Relaxed structures from a DFT study of interstitial H near the interface of Si4O5N2 on Si(001)

They can include metastable forms and reference structures, such as a clean host or a free molecule. Learned potentials proposed many of the starting structures, and made any amorphous part.

A periodic cell (H7N22O54Si154, charge -1), relaxed in r2SCAN:
237
Lattice="11.5491 0 0 0 11.5491 0 -0.5436 -0.5228 28.8671" pbc="T T T"
O 10.988 7.309 0.128
O 0.451 11.372 0.303
O 3.357 11.353 0.329
Si 9.378 3.85 0.498
Si 10.356 11.44 0.48
O 5.22 6.055 0.601
Si 4.64 7.566 0.648
Si 5.002 11.279 0.61
Si 2.21 3.605 0.673
Si 5.213 3.307 0.85
Si 9.55 7.473 0.973
Si 2.332 7.611 0.982
Si 1.899 11.378 1.116
Si 9.607 1.809 1.786
O 5.571 8.088 1.883
Si 9.607 9.597 1.943
Si 5.527 5.259 2.041
Si 1.836 5.567 2.028
Si 5.516 1.472 2.142
Si 1.872 1.851 2.234
Si 9.467 5.526 2.175
Si 5.574 9.691 2.287
Si 1.864 9.438 2.359
Si 7.623 1.735 3.247
Si 11.382 1.868 3.403
Si 7.468 5.605 3.381
Si 11.448 5.582 3.428
Si 7.665 9.659 3.373
Si 3.695 5.581 3.504
Si 11.382 9.468 3.501
Si 3.725 1.735 3.635
Si 3.721 9.585 3.735
Si 7.53 3.659 4.719
Si 7.538 7.61 4.682
Si 7.611 -0.059 4.802
Si 11.402 3.714 4.85
Si 11.379 7.515 4.811
Si 11.384 11.456 4.776
Si 3.721 3.701 4.91
Si 3.723 7.529 4.871
Si 3.655 -0.091 5.054
Si 9.427 7.538 6.133
Si 9.494 -0.106 6.187
Si 1.763 3.686 6.231
Si 5.669 3.677 6.202
Si 9.436 3.703 6.157
Si 1.755 7.539 6.183
Si 5.671 7.554 6.168
Si 5.679 11.426 6.208
Si 1.678 -0.111 6.253
Si 5.658 5.627 7.543
Si 9.424 5.63 7.537
Si 1.71 9.475 7.534
Si 5.629 9.478 7.539
Si 9.447 9.48 7.509
Si 1.726 1.783 7.609
Si 5.636 1.766 7.581
Si 9.46 1.793 7.566
Si 1.748 5.63 7.573
Si 3.683 1.745 8.909
Si 7.537 1.754 8.941
Si 3.7 5.628 8.905
Si 7.534 5.624 8.949
Si 11.354 5.627 8.924
Si 3.652 9.487 8.86
Si 7.537 9.484 8.911
Si 11.355 9.479 8.903
Si 11.364 1.774 8.957
Si 3.671 3.668 10.247
Si 3.649 7.588 10.247
Si -0.188 -0.17 10.311
Si 3.647 -0.179 10.274
Si 7.509 -0.166 10.322
Si -0.189 3.688 10.293
Si 7.506 3.673 10.279
Si -0.189 7.58 10.273
Si 7.516 7.574 10.282
Si 1.758 3.643 11.628
Si 9.42 3.629 11.62
Si 5.569 3.669 11.626
Si 5.561 7.647 11.611
Si 9.444 7.593 11.632
Si 1.748 -0.189 11.683
Si 5.541 -0.175 11.661
Si 9.439 -0.169 11.684
Si 1.732 7.545 11.651
Si 9.453 5.598 12.846
Si 5.492 5.676 12.845
Si 5.516 1.742 13.017
Si 1.726 5.568 12.956
Si 1.719 1.738 13.053
Si 9.415 1.742 13.062
Si 1.775 9.443 13.081
Si 5.577 9.509 13.116
Si 9.417 9.479 13.08
Si 7.472 5.743 14.028
Si -0.24 5.407 14.252
Si 3.648 5.657 14.318
Si -0.206 1.681 14.442
Si 7.433 1.701 14.371
Si -0.184 9.391 14.401
Si 3.627 1.784 14.453
Si 3.673 9.443 14.543
Si 7.513 9.61 14.518
Si 7.276 3.83 15.277
Si -0.175 7.33 15.531
Si 7.453 7.516 15.567
Si -0.215 -0.267 15.808
Si 11.237 3.579 15.844
Si 3.547 3.787 15.751
Si 3.665 -0.125 15.851
Si 3.663 7.453 15.892
Si 7.546 -0.022 16.059
Si 9.402 7.019 16.725
Si 9.002 3.802 16.752
Si 5.564 4.411 16.788
Si 5.712 6.761 16.941
Si 1.61 6.873 16.978
Si 1.683 0.105 17.098
H 1.67 1.603 17.103
Si 1.643 4.345 17.095
Si 5.502 -0.062 17.355
Si 9.614 -0.043 17.43
N 9.226 5.375 17.398
O 8.214 2.713 17.775
O 5.266 10.093 18.249
O 5.971 3.924 18.335
N 9.652 7.604 18.338
O 1.287 7.849 18.266
O 9.342 10.216 18.375
O 10.2 1.115 18.467
N 5.564 1.313 18.477
O 6.204 6.897 18.501
Si 6.819 2.567 18.626
O 1.924 3.647 18.559
Si 9.634 5.993 18.925
Si 9.245 8.909 19.324
O 11.078 5.455 19.434
Si 1.752 -0.117 19.466
O 3.324 8.653 19.596
Si 4.341 9.918 19.606
N 3.475 -0.13 19.692
Si 1.714 8.363 19.748
Si 4.46 1.293 19.866
Si 7.061 7.025 19.879
N 7.665 8.651 19.94
Si 10.788 1.281 20.001
N 0.972 1.443 19.981
O 7.334 2.313 20.126
Si 1.859 2.991 20.055
N 8.433 5.913 20.115
N 1.075 9.948 20.172
N 3.422 2.516 20.616
O 10.218 8.931 20.635
O 1.306 7.054 20.698
O 7.468 -0.314 20.775
O 10.456 -0.075 20.777
Si 0.385 5.668 20.81
O 10.082 2.47 20.855
H 6.084 6.787 20.941
O 5.334 9.678 20.857
O 1.248 4.256 20.962
Si 6.948 9.725 21.051
Si -0.343 10.1 21.217
Si 6.997 1.171 21.257
N 5.317 1.164 21.401
Si 8.977 5.617 21.722
N 10.706 5.822 22.02
H 2.853 0.589 22.207
Si 3.847 1.653 22.169
O 8.572 4.126 22.197
Si 9.232 2.652 22.254
O 7.986 1.616 22.456
O 8.085 6.678 22.552
O 7.327 9.259 22.567
H 2.067 10.529 22.739
O -0.136 10.135 22.781
Si 7.251 7.821 23.314
O 5.67 7.427 23.375
O 10.187 2.487 23.53
O 3.96 2.115 23.726
Si 10.961 6.113 23.708
H 1.186 4.599 23.762
Si 1.169 10.798 23.881
O 10.808 7.678 24.077
O 0.217 0.574 24.312
N 0.88 5.418 24.272
O 3.297 8.119 24.339
H 7.106 4.368 24.387
O 9.643 5.485 24.443
O 2.574 -0.041 24.679
Si 4.761 7.546 24.707
Si 10.68 1.621 24.816
N 7.87 7.769 24.909
Si 3.628 1.076 25.014
N 0.953 9.472 25.03
N 7.137 4.976 25.193
Si 8.419 6.104 25.309
Si 10.993 8.764 25.274
O 5.055 0.408 25.449
O 4.647 6.076 25.424
O 9.834 9.875 25.438
Si 2.24 8.524 25.523
O 9.417 0.903 25.56
N 5.445 8.672 25.821
O -0.326 2.73 25.886
Si 1.382 5.551 25.925
Si 7.131 8.887 26.022
N 7.359 10.61 26.023
Si 5.781 5.192 26.204
O 1.85 7.071 26.16
Si 9.011 11.032 26.211
O 3.132 1.998 26.255
O 2.524 4.507 26.406
Si 6.03 -0.015 26.67
O 10.973 7.928 26.682
O 2.996 9.331 26.7
N 5.15 3.734 26.854
N 8.925 6.197 26.927
N 0.029 5.241 26.964
Si 3.456 3.355 27.062
Si 4.513 9.14 27.169
Si -0.348 3.58 27.257
O 6.598 1.343 27.377
O 6.356 6.092 27.439
Si 10.527 6.536 27.38
O 7.532 8.436 27.542
O 9.298 -0.502 27.82
Si 7.698 6.852 27.933
N 5.156 10.588 27.875
Si 6.117 2.791 27.968
O 9.844 3.475 28.112
O 0.716 2.872 28.245
O 4.501 7.946 28.256
H 1.27 7.318 28.492
O 7.421 3.533 28.575
N 3.21 3.068 28.779

A periodic cell (H7N22O54Si154, charge +1), relaxed in r2SCAN:
237
Lattice="11.5491 0 0 0 11.5491 0 -0.5436 -0.5228 28.8671" pbc="T T T"
O 10.909 7.273 0.156
O 3.311 11.328 0.327
O 0.406 11.351 0.297
Si 10.312 11.421 0.519
Si 9.305 3.833 0.558
O 5.157 6.023 0.592
Si 4.951 11.258 0.647
Si 2.203 3.557 0.678
Si 4.575 7.531 0.663
Si 5.197 3.282 0.835
Si 9.471 7.444 1.015
Si 2.276 7.584 1.026
Si 1.854 11.352 1.129
Si 9.566 1.79 1.819
O 5.559 8.071 1.842
Si 5.48 5.235 2.041
Si 1.8 5.524 2.035
Si 9.56 9.578 1.966
Si 5.491 1.46 2.147
Si 1.845 1.823 2.247
Si 9.394 5.504 2.223
Si 5.541 9.66 2.297
Si 1.824 9.422 2.384
Si 7.59 1.718 3.271
Si 11.357 1.859 3.419
Si 7.402 5.595 3.414
Si 11.41 5.555 3.435
Si 7.624 9.648 3.395
Si 3.659 5.558 3.512
Si 11.345 9.452 3.519
Si 3.703 1.722 3.643
Si 3.693 9.563 3.746
Si 7.501 3.646 4.74
Si 7.506 7.602 4.703
Si 7.588 -0.071 4.823
Si 11.358 7.495 4.816
Si 11.365 11.445 4.786
Si 3.703 3.685 4.923
Si 11.381 3.701 4.867
Si 3.703 7.51 4.878
Si 3.646 11.443 5.059
Si 9.41 7.528 6.139
Si 9.48 -0.109 6.197
Si 1.748 3.681 6.241
Si 5.648 3.67 6.22
Si 9.416 3.698 6.168
Si 1.738 7.53 6.189
Si 5.647 7.551 6.184
Si 5.662 11.421 6.225
Si 1.669 11.432 6.256
Si 9.42 5.627 7.543
Si 1.709 9.471 7.535
Si 9.446 9.475 7.511
Si 1.724 1.778 7.614
Si 5.628 1.763 7.595
Si 9.456 1.79 7.573
Si 1.746 5.627 7.581
Si 5.651 5.625 7.555
Si 5.621 9.476 7.552
Si 3.68 1.75 8.919
Si 7.537 1.757 8.944
Si 3.699 5.632 8.916
Si 11.355 5.631 8.927
Si 3.65 9.492 8.868
Si 7.54 9.487 8.91
Si 11.358 9.482 8.903
Si 11.365 1.778 8.959
Si 7.535 5.629 8.951
Si -0.175 -0.164 10.31
Si 3.658 -0.172 10.28
Si 7.524 -0.162 10.318
Si -0.176 3.694 10.293
Si 3.683 3.674 10.256
Si 7.521 3.68 10.275
Si -0.174 7.586 10.273
Si 3.659 7.596 10.254
Si 7.532 7.582 10.281
Si 9.436 3.644 11.615
Si 1.771 3.656 11.631
Si 5.595 3.683 11.624
Si 9.463 7.607 11.629
Si 5.582 7.66 11.608
Si 1.762 -0.173 11.683
Si 5.563 -0.162 11.657
Si 9.455 -0.156 11.68
Si 1.746 7.56 11.655
Si 9.477 5.613 12.839
Si 5.533 5.693 12.841
Si 5.559 1.756 13.009
Si 1.755 5.585 12.957
Si 1.744 1.753 13.054
Si 9.441 1.76 13.051
Si 1.798 9.465 13.08
Si 5.612 9.525 13.108
Si 9.445 9.496 13.074
Si 7.51 5.769 14.035
Si -0.215 5.436 14.241
Si 3.691 5.671 14.303
Si -0.186 1.711 14.434
Si 7.475 1.724 14.372
Si 3.671 1.813 14.431
Si -0.159 9.423 14.401
Si 3.709 9.461 14.524
Si 7.552 9.624 14.512
Si 7.324 3.854 15.281
Si -0.135 7.361 15.52
Si 7.51 7.544 15.58
Si 3.611 3.805 15.743
Si -0.196 -0.229 15.814
Si 3.737 -0.099 15.814
Si -0.264 3.612 15.83
Si 3.725 7.474 15.864
Si 7.613 -0.009 16.052
Si 9.065 3.845 16.739
Si 9.467 7.064 16.744
Si 5.622 4.441 16.796
Si 5.763 6.792 16.94
Si 1.677 6.877 16.913
Si 1.744 0.189 17.011
H 1.729 1.688 17.045
Si 1.702 4.376 17.055
Si 5.578 -0.035 17.311
N 9.272 5.415 17.406
Si 9.663 -0.025 17.478
O 8.313 2.745 17.785
O 1.365 7.84 18.227
O 5.36 10.122 18.225
O 6.05 3.957 18.348
N 5.651 1.348 18.439
N 9.736 7.629 18.386
O 6.248 6.965 18.509
O 9.439 10.243 18.462
O 10.231 1.083 18.595
Si 6.906 2.602 18.607
O 1.986 3.731 18.554
Si 9.676 6.006 18.932
Si 1.846 -0.021 19.339
Si 9.312 8.921 19.368
O 11.115 5.461 19.455
N 3.551 -0.089 19.628
O 3.41 8.681 19.577
Si 4.423 9.956 19.56
Si 1.811 8.371 19.671
Si 4.541 1.332 19.795
Si 7.098 7.05 19.883
N 1.048 1.51 19.958
Si 1.928 3.063 20.028
N 7.749 8.662 20.004
N 1.179 10.002 20.046
Si 10.878 1.344 20.068
O 7.404 2.328 20.118
N 8.468 5.934 20.122
N 3.484 2.54 20.58
O 1.335 7.131 20.693
O 10.311 9.017 20.718
O 7.563 -0.296 20.813
Si 0.432 5.716 20.805
O 5.392 9.728 20.836
O 10.143 2.515 20.918
H 6.12 6.815 20.946
O 10.684 0.035 21.035
O 1.32 4.318 20.974
Si 6.998 9.754 21.071
Si -0.159 10.159 21.065
Si 7.045 1.191 21.238
N 5.364 1.162 21.353
Si 9 5.672 21.726
N 10.742 5.901 22.024
H 2.884 0.545 22.1
Si 3.879 1.626 22.075
O 8.614 4.187 22.238
Si 9.231 2.7 22.271
O 7.99 1.665 22.465
O 8.097 6.722 22.564
O 7.321 9.29 22.605
O 0.422 10.047 22.729
H 0.227 9.129 23.065
Si 7.226 7.842 23.327
O 5.637 7.457 23.38
O 10.149 2.502 23.58
O 3.949 2.054 23.652
H 1.327 4.837 23.702
Si 10.976 6.2 23.702
O 10.883 7.84 23.997
H 7.044 4.447 24.291
N 0.865 5.501 24.311
Si 1.035 10.906 24.304
O 2.522 -0.059 24.393
O 3.211 8.102 24.366
O 0.006 0.544 24.48
O 9.671 5.636 24.481
Si 4.706 7.526 24.703
Si 3.613 1.068 24.933
Si 10.475 1.688 24.923
N 7.844 7.781 24.927
N 7.103 4.977 25.149
N 0.879 9.49 25.196
Si 8.37 6.113 25.329
O 4.926 0.276 25.428
O 4.592 6.035 25.368
Si 10.884 8.756 25.378
O 9.801 9.935 25.449
O 9.224 0.926 25.6
Si 2.213 8.486 25.605
N 5.374 8.634 25.835
O -0.463 2.732 25.971
Si 1.342 5.541 25.977
N 7.276 10.566 26.035
O 3.029 1.955 26.144
Si 7.056 8.845 26.052
Si 5.728 5.152 26.164
O 1.806 7.069 26.258
Si 8.896 11.033 26.266
O 2.474 4.465 26.387
Si 5.939 -0.068 26.676
O 10.861 7.852 26.685
O 2.964 9.393 26.688
N 5.097 3.678 26.79
Si 3.405 3.296 27.031
N -0.01 5.223 26.997
N 8.843 6.141 26.955
Si 4.467 9.112 27.203
O 6.503 1.316 27.3
Si -0.382 3.578 27.349
O 6.28 6.048 27.408
Si 10.435 6.461 27.432
O 7.456 8.384 27.562
O 9.236 11.026 27.846
Si 6.078 2.765 27.939
N 5.11 10.552 27.897
Si 7.61 6.795 27.968
O 0.725 2.819 28.226
O 4.38 7.887 28.228
O 9.862 3.538 28.259
O 7.421 3.472 28.492
H 1.2 7.299 28.541
N 3.191 2.993 28.737

A periodic cell (H7N22O54Si154, charge +1), relaxed in r2SCAN:
237
Lattice="11.5491 0 0 0 11.5491 0 -0.5436 -0.5228 28.8671" pbc="T T T"
O 10.879 7.355 0.123
O 0.384 11.343 0.291
O 3.282 11.3 0.301
Si 10.293 11.424 0.496
Si 9.306 3.831 0.579
O 5.123 6.024 0.581
Si 4.531 7.531 0.643
Si 4.92 11.244 0.633
Si 2.191 3.546 0.664
Si 5.19 3.29 0.864
Si 9.464 7.453 1.038
Si 2.241 7.579 1.03
Si 1.832 11.34 1.117
Si 9.55 1.782 1.818
O 5.561 8.085 1.776
Si 5.462 5.255 2.041
Si 1.778 5.512 2.029
Si 9.533 9.592 1.966
Si 5.473 1.447 2.141
Si 1.827 1.813 2.232
Si 9.389 5.505 2.235
Si 5.522 9.658 2.282
Si 1.8 9.42 2.385
Si 7.572 1.712 3.267
Si 11.345 1.85 3.415
Si 11.402 5.548 3.445
Si 7.389 5.609 3.412
Si 7.598 9.651 3.395
Si 3.639 5.559 3.508
Si 11.323 9.453 3.519
Si 3.684 1.716 3.635
Si 3.678 9.555 3.737
Si 7.489 3.649 4.729
Si 7.493 7.607 4.707
Si 7.574 -0.069 4.825
Si 11.346 7.495 4.816
Si 11.353 11.443 4.788
Si 3.693 3.681 4.914
Si 11.372 3.691 4.867
Si 3.688 7.508 4.878
Si 3.635 11.437 5.051
Si 9.4 7.529 6.14
Si 9.469 -0.11 6.197
Si 1.742 3.677 6.239
Si 5.639 3.67 6.213
Si 9.406 3.696 6.163
Si 1.727 7.532 6.189
Si 5.634 7.552 6.184
Si 5.649 11.423 6.224
Si 1.661 11.429 6.254
Si 9.414 5.625 7.541
Si 1.703 9.472 7.537
Si 9.44 9.475 7.512
Si 1.721 1.776 7.613
Si 5.622 1.766 7.592
Si 9.448 1.79 7.572
Si 1.739 5.624 7.577
Si 5.645 5.623 7.55
Si 5.613 9.478 7.551
Si 3.677 1.752 8.92
Si 7.532 1.758 8.944
Si 3.695 5.631 8.912
Si 7.53 5.628 8.948
Si 11.351 5.629 8.926
Si 3.645 9.494 8.869
Si 7.534 9.488 8.909
Si 11.353 9.483 8.905
Si 11.361 1.778 8.958
Si 3.661 7.594 10.249
Si -0.176 -0.162 10.311
Si 3.66 -0.169 10.28
Si 7.523 -0.161 10.318
Si -0.175 3.695 10.295
Si 3.684 3.678 10.257
Si 7.521 3.681 10.275
Si -0.175 7.584 10.272
Si 7.531 7.581 10.277
Si 9.436 3.646 11.618
Si 1.773 3.659 11.634
Si 5.597 3.687 11.625
Si 1.75 7.559 11.65
Si 9.462 7.606 11.626
Si 5.583 7.661 11.604
Si 1.765 -0.17 11.683
Si 5.565 -0.16 11.658
Si 9.455 -0.155 11.681
Si 9.48 5.616 12.843
Si 5.539 5.698 12.842
Si 5.566 1.76 13.01
Si 1.759 5.588 12.959
Si 1.752 1.755 13.058
Si 9.445 1.761 13.054
Si 1.811 9.462 13.072
Si 5.618 9.524 13.105
Si 9.45 9.494 13.071
Si 7.514 5.779 14.043
Si -0.211 5.44 14.244
Si 3.699 5.675 14.304
Si -0.179 1.711 14.435
Si 7.479 1.73 14.377
Si 3.684 1.81 14.435
Si -0.145 9.418 14.387
Si 3.719 9.46 14.523
Si 7.557 9.626 14.51
Si 7.327 3.863 15.285
Si -0.118 7.367 15.521
Si 7.524 7.554 15.593
Si 3.62 3.808 15.74
Si -0.169 -0.241 15.796
Si 3.755 -0.104 15.817
Si -0.26 3.615 15.829
Si 3.739 7.476 15.869
Si 7.626 -0.012 16.048
Si 9.072 3.864 16.74
Si 5.625 4.447 16.804
Si 9.489 7.092 16.758
Si 1.692 6.879 16.92
Si 1.763 0.183 17.011
H 1.742 1.682 17.022
Si 1.71 4.374 17.049
Si 5.778 6.799 16.956
Si 5.597 -0.049 17.322
Si 9.689 -0.03 17.444
N 9.287 5.437 17.405
O 8.31 2.772 17.781
O 1.386 7.836 18.233
O 5.384 10.112 18.245
N 5.667 1.341 18.439
O 6.042 3.955 18.355
N 9.774 7.644 18.405
O 10.265 1.155 18.468
O 1.998 3.717 18.539
O 6.267 6.97 18.529
O 9.468 10.257 18.452
Si 6.91 2.605 18.606
Si 9.71 6.016 18.93
Si 1.862 -0.044 19.342
O 11.141 5.447 19.443
Si 9.39 8.952 19.401
N 3.573 -0.103 19.639
O 3.422 8.671 19.596
Si 4.441 9.94 19.58
Si 1.81 8.383 19.683
Si 4.558 1.321 19.797
N 1.058 1.498 19.936
Si 7.145 7.064 19.884
Si 10.876 1.357 19.974
Si 1.947 3.041 20.012
N 7.808 8.664 20.016
N 1.183 10.002 20.028
O 7.421 2.327 20.112
N 8.498 5.926 20.123
N 3.507 2.537 20.565
O 1.355 7.111 20.688
O 7.567 -0.302 20.811
O 10.556 0.017 20.807
Si 0.471 5.693 20.787
O 10.367 9.046 20.753
O 10.164 2.53 20.859
O 5.425 9.691 20.852
O 1.36 4.305 20.958
H 6.194 6.837 20.978
Si 7.034 9.746 21.067
Si -0.124 10.247 21.117
Si 7.065 1.191 21.233
N 5.387 1.167 21.355
Si 9.049 5.616 21.701
N 10.777 5.82 22.014
H 2.918 0.566 22.106
Si 3.904 1.646 22.076
Si 9.288 2.659 22.241
O 8.649 4.149 22.245
O 8.033 1.644 22.449
O 8.219 6.679 22.619
O 7.392 9.274 22.614
O 0.493 10.53 22.598
Si 7.381 7.835 23.329
O 10.229 2.419 23.528
O 5.846 7.364 23.512
O 3.989 2.103 23.647
H 1.526 5.143 23.672
Si 10.963 6.136 23.683
O 10.623 7.761 23.907
H 0.513 8.813 24.106
Si 1.029 10.942 24.096
H 6.925 4.515 24.226
N 0.871 5.542 24.332
O 3.313 7.971 24.313
O 2.505 0.033 24.352
O 9.715 5.485 24.534
O 0.045 0.519 24.712
Si 4.777 7.442 24.724
N 1.008 9.384 24.783
Si 3.584 1.109 24.911
Si 10.498 1.674 24.933
N 8.123 7.854 24.981
N 7.06 4.938 25.136
Si 9.878 8.415 25.199
O 4.899 0.312 25.442
Si 8.419 5.874 25.395
O 4.594 5.956 25.365
O 9.726 9.994 25.36
Si 2.235 8.47 25.459
O 9.174 0.978 25.581
N 5.427 8.547 25.864
O 10.987 2.806 25.966
Si 1.348 5.591 26.004
O 3.009 2.003 26.128
Si 7.062 8.869 26.127
N 7.244 10.572 26.064
Si 8.867 -0.459 26.242
Si 5.702 5.105 26.201
O 1.801 7.123 26.257
O 2.483 4.52 26.439
O 10.578 7.805 26.513
O 2.976 9.431 26.517
Si 5.889 -0.059 26.684
N 5.094 3.647 26.825
Si 3.385 3.304 27.048
N -0.011 5.256 27.009
N 8.801 5.975 27.019
Si 4.414 9.101 27.159
O 6.479 1.288 27.354
Si -0.383 3.599 27.353
O 6.249 6.04 27.415
Si 10.394 6.451 27.422
O 7.53 8.329 27.576
O 9.235 11.032 27.814
N 5.074 10.519 27.879
Si 6.076 2.747 27.979
Si 7.592 6.729 28.009
O 0.758 2.827 28.173
O 4.261 7.879 28.18
O 9.917 3.569 28.344
O 7.448 3.453 28.466
H 1.175 7.302 28.541
N 3.193 2.985 28.753

A periodic cell (H7N22O54Si154, net moment 1 μB), relaxed in r2SCAN:
237
Lattice="11.5491 0 0 0 11.5491 0 -0.5436 -0.5228 28.8671" pbc="T T T"
O 10.907 7.29 0.163
O 0.392 11.346 0.297
O 3.3 11.319 0.322
Si 10.297 11.413 0.497
Si 9.294 3.838 0.57
O 5.144 6.019 0.59
Si 4.942 11.247 0.624
Si 2.191 3.553 0.651
Si 4.567 7.53 0.651
Si 5.192 3.278 0.825
Si 9.463 7.443 1.004
Si 2.267 7.583 1.013
Si 1.841 11.346 1.118
Si 9.556 1.784 1.81
O 5.55 8.067 1.836
Si 5.466 5.231 2.036
Si 1.787 5.52 2.019
Si 9.547 9.575 1.959
Si 5.481 1.451 2.134
Si 1.832 1.822 2.23
Si 9.372 5.511 2.228
Si 5.529 9.658 2.285
Si 1.812 9.418 2.376
Si 7.579 1.715 3.262
Si 11.348 1.854 3.41
Si 7.383 5.599 3.416
Si 11.397 5.553 3.426
Si 7.611 9.647 3.388
Si 3.643 5.554 3.503
Si 11.333 9.45 3.512
Si 3.691 1.718 3.628
Si 3.683 9.561 3.737
Si 7.49 3.644 4.733
Si 7.492 7.605 4.704
Si 7.577 -0.071 4.817
Si 11.349 7.493 4.81
Si 11.357 11.443 4.782
Si 3.693 3.681 4.913
Si 11.372 3.698 4.858
Si 3.692 7.507 4.872
Si 3.635 11.442 5.05
Si 9.4 7.527 6.135
Si 9.471 -0.111 6.192
Si 1.739 3.678 6.235
Si 5.637 3.667 6.214
Si 9.408 3.695 6.162
Si 1.729 7.529 6.185
Si 5.634 7.551 6.183
Si 5.651 11.421 6.22
Si 1.661 11.43 6.252
Si 9.412 5.625 7.54
Si 1.702 9.47 7.534
Si 9.438 9.474 7.509
Si 1.718 1.776 7.612
Si 5.62 1.762 7.593
Si 9.448 1.788 7.57
Si 1.738 5.624 7.576
Si 5.642 5.622 7.551
Si 5.611 9.477 7.551
Si 3.673 1.75 8.921
Si 7.53 1.756 8.944
Si 3.692 5.629 8.914
Si 7.527 5.626 8.949
Si 11.348 5.628 8.925
Si 3.642 9.492 8.87
Si 7.532 9.486 8.909
Si 11.351 9.481 8.903
Si 11.358 1.776 8.958
Si -0.18 -0.165 10.311
Si 3.654 -0.171 10.283
Si 7.518 -0.163 10.32
Si -0.181 3.693 10.294
Si 3.679 3.675 10.26
Si 7.516 3.679 10.276
Si -0.18 7.583 10.272
Si 3.655 7.593 10.253
Si 7.526 7.579 10.28
Si 9.431 3.642 11.618
Si 1.765 3.657 11.635
Si 5.591 3.684 11.63
Si 9.457 7.604 11.629
Si 5.577 7.658 11.61
Si 1.758 -0.173 11.687
Si 5.559 -0.163 11.663
Si 9.45 -0.158 11.683
Si 1.742 7.557 11.654
Si 9.475 5.612 12.844
Si 5.531 5.694 12.85
Si 5.557 1.757 13.018
Si 1.75 5.585 12.963
Si 1.741 1.754 13.059
Si 9.438 1.759 13.056
Si 1.799 9.46 13.08
Si 5.609 9.521 13.112
Si 9.443 9.492 13.076
Si 7.51 5.773 14.044
Si -0.219 5.435 14.25
Si 3.687 5.673 14.312
Si -0.189 1.707 14.442
Si 7.475 1.723 14.382
Si 3.668 1.811 14.438
Si -0.157 9.417 14.399
Si 3.707 9.458 14.53
Si 7.551 9.622 14.516
Si 7.323 3.857 15.289
Si -0.131 7.361 15.529
Si 7.523 7.546 15.594
Si -0.189 -0.24 15.81
Si 3.729 -0.101 15.819
Si -0.269 3.61 15.838
Si 3.605 3.806 15.75
Si 3.726 7.473 15.879
Si 7.617 -0.016 16.059
Si 9.062 3.855 16.751
Si 5.617 4.442 16.804
Si 9.482 7.08 16.777
Si 1.675 6.878 16.935
Si 1.741 0.17 17.03
H 1.723 1.669 17.044
Si 5.773 6.796 16.951
Si 1.697 4.369 17.07
Si 5.575 -0.043 17.313
N 9.282 5.424 17.414
Si 9.677 -0.044 17.478
O 8.298 2.756 17.784
O 1.353 7.84 18.236
O 5.357 10.107 18.208
N 5.646 1.339 18.436
O 6.036 3.95 18.351
N 9.77 7.628 18.417
O 10.239 1.116 18.531
O 6.277 6.969 18.51
O 9.47 10.23 18.463
Si 6.897 2.595 18.612
O 1.977 3.705 18.555
Si 9.697 6 18.949
Si 1.839 -0.06 19.367
Si 9.383 8.93 19.423
O 11.129 5.435 19.461
O 3.408 8.659 19.547
N 3.555 -0.111 19.619
Si 4.421 9.931 19.55
Si 1.799 8.369 19.693
Si 4.536 1.312 19.799
Si 7.132 7.053 19.888
Si 10.861 1.319 20.036
N 1.04 1.481 19.956
Si 1.919 3.032 20.035
N 7.796 8.656 20.015
O 7.399 2.313 20.116
N 8.48 5.915 20.126
N 1.177 9.985 20.062
N 3.48 2.518 20.576
O 1.352 7.095 20.684
O 7.555 -0.31 20.808
Si 0.439 5.694 20.82
O 10.364 9.019 20.767
O 5.411 9.692 20.806
O 10.592 -0.011 20.907
O 10.141 2.499 20.892
H 6.138 6.826 20.938
O 1.32 4.288 20.979
Si 7.013 9.735 21.07
Si 7.044 1.176 21.241
Si -0.114 10.191 21.186
N 5.364 1.148 21.352
Si 9.007 5.638 21.733
N 10.743 5.863 22.031
H 2.896 0.516 22.094
Si 3.876 1.606 22.08
O 8.618 4.149 22.229
Si 9.25 2.666 22.263
H 3.166 9.608 22.253
O 7.997 1.643 22.46
O 8.091 6.687 22.562
O 7.311 9.264 22.605
O 0.513 10.379 22.68
Si 7.223 7.811 23.321
O 5.634 7.424 23.37
O 10.179 2.442 23.558
O 3.944 2.045 23.651
H 1.258 4.734 23.736
Si 10.954 6.16 23.72
O 10.791 7.746 24.068
Si 1 10.891 24.169
H 7.071 4.375 24.338
N 0.856 5.463 24.312
O 3.22 8.079 24.345
O 2.508 -0.067 24.375
O 9.643 5.532 24.463
O 0.052 0.556 24.644
Si 4.703 7.506 24.692
Si 3.576 1.039 24.92
Si 10.48 1.671 24.943
N 7.829 7.745 24.924
N 0.873 9.482 25.127
N 7.106 4.947 25.17
Si 8.379 6.082 25.32
Si 10.898 8.754 25.341
O 4.91 0.269 25.423
O 4.596 6.021 25.375
O 9.783 9.917 25.428
Si 2.189 8.5 25.549
O 9.198 0.925 25.595
N 5.372 8.616 25.824
O 10.986 2.792 25.979
Si 1.344 5.548 25.968
Si 7.053 8.829 26.037
N 7.266 10.551 26.023
O 3.025 1.95 26.137
Si 5.729 5.139 26.168
O 1.804 7.076 26.225
Si 8.894 11.018 26.238
O 2.473 4.47 26.396
Si 5.927 -0.083 26.655
O 10.873 7.914 26.718
O 2.953 9.382 26.656
N 5.093 3.668 26.794
N 8.863 6.153 26.946
Si 3.398 3.286 27.015
N -0.001 5.256 27.01
Si 4.447 9.1 27.174
O 6.487 1.295 27.303
Si -0.401 3.617 27.351
O 6.287 6.031 27.418
Si 10.452 6.51 27.426
O 7.448 8.38 27.555
O 9.222 11.014 27.831
Si 6.076 2.75 27.928
Si 7.62 6.793 27.95
N 5.095 10.537 27.882
O 0.721 2.828 28.195
O 4.367 7.885 28.22
O 9.89 3.599 28.331
O 7.43 3.444 28.474
H 1.203 7.306 28.526
N 3.187 2.983 28.73
